Relaxed surfaces of Pd3Au9Cu22Ag2 (C2/m)

Miller indices refer to the conventional cell with roughly a = 7.7 Å, b = 7.7 Å, c = 16.8 Å, beta = 96.5°. A slab's termination, or an adsorbate's site, needn't be the most stable one. Unless it was free, the lattice is the bulk crystal's, which may come from another functional.

A (001) slab (2 Ag, 9 Au, 22 Cu and 3 Pd atoms), relaxed in r2SCAN:
36
Lattice="5.4439 0 0 0.002 5.4439 0 0 0 28.8341" pbc="T T F"
Ag 0 0 7.161
Au 2.722 0 7.326
Au 0.001 2.722 7.326
Au 2.723 2.722 7.328
Cu 1.332 1.331 9.169
Cu 4.113 1.331 9.169
Cu 1.333 4.112 9.169
Cu 4.114 4.112 9.169
Pd 0 0 10.927
Cu 2.722 0 10.93
Cu 0.001 2.722 10.93
Au 2.723 2.722 10.918
Cu 1.341 1.34 12.671
Cu 4.104 1.34 12.671
Cu 1.342 4.103 12.671
Cu 4.105 4.103 12.671
Pd 0 0 14.417
Cu 2.722 0 14.417
Cu 0.001 2.722 14.417
Au 2.723 2.722 14.417
Cu 1.341 1.34 16.163
Cu 4.104 1.34 16.163
Cu 1.342 4.103 16.163
Cu 4.105 4.103 16.163
Pd 0 0 17.907
Cu 2.722 0 17.905
Cu 0.001 2.722 17.905
Au 2.723 2.722 17.916
Cu 1.332 1.331 19.665
Cu 4.113 1.331 19.666
Cu 1.333 4.113 19.666
Cu 4.114 4.113 19.665
Au 2.722 0 21.508
Au 0.001 2.722 21.508
Au 2.723 2.722 21.506
Ag 0 0 21.674
